Relaxed crystal structures

Nb2PtTe7 (C2/m), relaxed in r2SCAN+D4:
{"group": "C2/m", "cell": {"a": 15.658, "b": 3.762, "c": 20.209, "beta": 110.47}, "sites": [["Pt", "4i", 0.1885, 0, 0.2031], ["Nb", "4i", 0.2703, 0, 0.9051], ["Nb", "4i", 0.3511, 0, 0.605], ["Te", "4i", 0.0225, 0, 0.4148], ["Te", "4i", 0.0674, 0, 0.2868], ["Te", "4i", 0.1461, 0, 0.9844], ["Te", "4i", 0.2403, 0, 0.6975], ["Te", "4i", 0.2966, 0, 0.4482], ["Te", "4i", 0.3484, 0, 0.1783], ["Te", "4i", 0.4254, 0, 0.8764]]}

Nb2IrS7 (C2/m), relaxed in r2SCAN+D4:
{"group": "C2/m", "cell": {"a": 12.843, "b": 3.455, "c": 17.461, "beta": 104.29}, "sites": [["Ir", "4i", 0.1741, 0, 0.2141], ["Nb", "4i", 0.2797, 0, 0.908], ["Nb", "4i", 0.3569, 0, 0.5938], ["S", "4i", 0.0095, 0, 0.4415], ["S", "4i", 0.0574, 0, 0.3028], ["S", "4i", 0.1378, 0, 0.9924], ["S", "4i", 0.2441, 0, 0.6992], ["S", "4i", 0.2902, 0, 0.4429], ["S", "4i", 0.3334, 0, 0.17], ["S", "4i", 0.4355, 0, 0.8616]]}

NbIrMoS7 (C2/m), no spin, relaxed in r2SCAN+D4:
{"group": "C2/m", "cell": {"a": 12.81, "b": 3.377, "c": 17.505, "beta": 103.72}, "sites": [["Ir", "4i", 0.1764, 0, 0.2133], ["Mo", "4i", 0.2807, 0, 0.9087], ["Nb", "4i", 0.3561, 0, 0.5935], ["S", "4i", 0.0088, 0, 0.4412], ["S", "4i", 0.0568, 0, 0.302], ["S", "4i", 0.1426, 0, 0.9918], ["S", "4i", 0.2431, 0, 0.6993], ["S", "4i", 0.2918, 0, 0.4426], ["S", "4i", 0.3324, 0, 0.1678], ["S", "4i", 0.4347, 0, 0.8641]]}

NbPtMoS7 (C2/m), no spin, relaxed in r2SCAN+D4:
{"group": "C2/m", "cell": {"a": 13.515, "b": 3.346, "c": 18.432, "beta": 109.17}, "sites": [["Pt", "4i", 0.1993, 0, 0.206], ["Mo", "4i", 0.2608, 0, 0.9089], ["Nb", "4i", 0.337, 0, 0.5958], ["S", "4i", 0.0265, 0, 0.412], ["S", "4i", 0.0574, 0, 0.3093], ["S", "4i", 0.1481, 0, 0.9928], ["S", "4i", 0.2407, 0, 0.7004], ["S", "4i", 0.3059, 0, 0.4497], ["S", "4i", 0.356, 0, 0.1642], ["S", "4i", 0.4101, 0, 0.8712]]}

PtV2S7 (C2/m), relaxed in r2SCAN+D4:
{"group": "C2/m", "cell": {"a": 13.213, "b": 3.286, "c": 17.926, "beta": 109.88}, "sites": [["Pt", "4i", 0.1929, 0, 0.2075], ["V", "4i", 0.2682, 0, 0.9105], ["V", "4i", 0.3419, 0, 0.5958], ["S", "4i", 0.0287, 0, 0.4162], ["S", "4i", 0.0581, 0, 0.3106], ["S", "4i", 0.1491, 0, 0.9916], ["S", "4i", 0.2414, 0, 0.6955], ["S", "4i", 0.2953, 0, 0.4505], ["S", "4i", 0.348, 0, 0.1627], ["S", "4i", 0.4178, 0, 0.8757]]}

Ta2PtSe7 (C2/m), relaxed in vdW-DF3-opt2:
{"group": "C2/m", "cell": {"a": 14.007, "b": 3.543, "c": 18.781, "beta": 109.33}, "sites": [["Pt", "4i", 0.1859, 0, 0.2076], ["Ta", "4i", 0.2708, 0, 0.9079], ["Ta", "4i", 0.3525, 0, 0.6017], ["Se", "4i", 0.0209, 0, 0.4204], ["Se", "4i", 0.0638, 0, 0.2921], ["Se", "4i", 0.1399, 0, 0.9875], ["Se", "4i", 0.2356, 0, 0.695], ["Se", "4i", 0.2974, 0, 0.4466], ["Se", "4i", 0.351, 0, 0.1723], ["Se", "4i", 0.4297, 0, 0.8747]]}

Nb2PtS7 (C2/m), relaxed in r2SCAN+D4:
{"group": "C2/m", "cell": {"a": 13.453, "b": 3.428, "c": 18.162, "beta": 109.21}, "sites": [["Pt", "4i", 0.19, 0, 0.2112], ["Nb", "4i", 0.2654, 0, 0.9092], ["Nb", "4i", 0.3421, 0, 0.5988], ["S", "4i", 0.0285, 0, 0.4139], ["S", "4i", 0.0679, 0, 0.302], ["S", "4i", 0.1415, 0, 0.9922], ["S", "4i", 0.2357, 0, 0.6975], ["S", "4i", 0.3019, 0, 0.4492], ["S", "4i", 0.3513, 0, 0.1675], ["S", "4i", 0.4164, 0, 0.8676]]}

Ta2PtTe7 (C2/m), relaxed in r2SCAN+D4:
{"group": "C2/m", "cell": {"a": 15.798, "b": 3.773, "c": 20.166, "beta": 110.75}, "sites": [["Pt", "4i", 0.1909, 0, 0.2033], ["Ta", "4i", 0.2687, 0, 0.9053], ["Ta", "4i", 0.3491, 0, 0.6056], ["Te", "4i", 0.0269, 0, 0.4147], ["Te", "4i", 0.0707, 0, 0.2859], ["Te", "4i", 0.1473, 0, 0.9851], ["Te", "4i", 0.2381, 0, 0.6971], ["Te", "4i", 0.2961, 0, 0.4483], ["Te", "4i", 0.3494, 0, 0.1776], ["Te", "4i", 0.4221, 0, 0.877]]}

Nb2PtSe7 (C2/m), relaxed in r2SCAN+D4:
{"group": "C2/m", "cell": {"a": 14.226, "b": 3.554, "c": 18.832, "beta": 109.17}, "sites": [["Pt", "4i", 0.1886, 0, 0.2089], ["Nb", "4i", 0.27, 0, 0.9082], ["Nb", "4i", 0.3486, 0, 0.6014], ["Se", "4i", 0.0258, 0, 0.4183], ["Se", "4i", 0.0675, 0, 0.2941], ["Se", "4i", 0.1412, 0, 0.9884], ["Se", "4i", 0.2354, 0, 0.6961], ["Se", "4i", 0.298, 0, 0.447], ["Se", "4i", 0.3484, 0, 0.1713], ["Se", "4i", 0.423, 0, 0.8709]]}

Ta2PtS7 (C2/m), relaxed in r2SCAN+D4:
{"group": "C2/m", "cell": {"a": 13.599, "b": 3.425, "c": 18.197, "beta": 109.38}, "sites": [["Pt", "4i", 0.192, 0, 0.2132], ["Ta", "4i", 0.2639, 0, 0.9084], ["Ta", "4i", 0.3405, 0, 0.5989], ["S", "4i", 0.0325, 0, 0.4147], ["S", "4i", 0.0726, 0, 0.3011], ["S", "4i", 0.1444, 0, 0.9934], ["S", "4i", 0.2334, 0, 0.696], ["S", "4i", 0.3013, 0, 0.45], ["S", "4i", 0.3521, 0, 0.1663], ["S", "4i", 0.4124, 0, 0.8676]]}
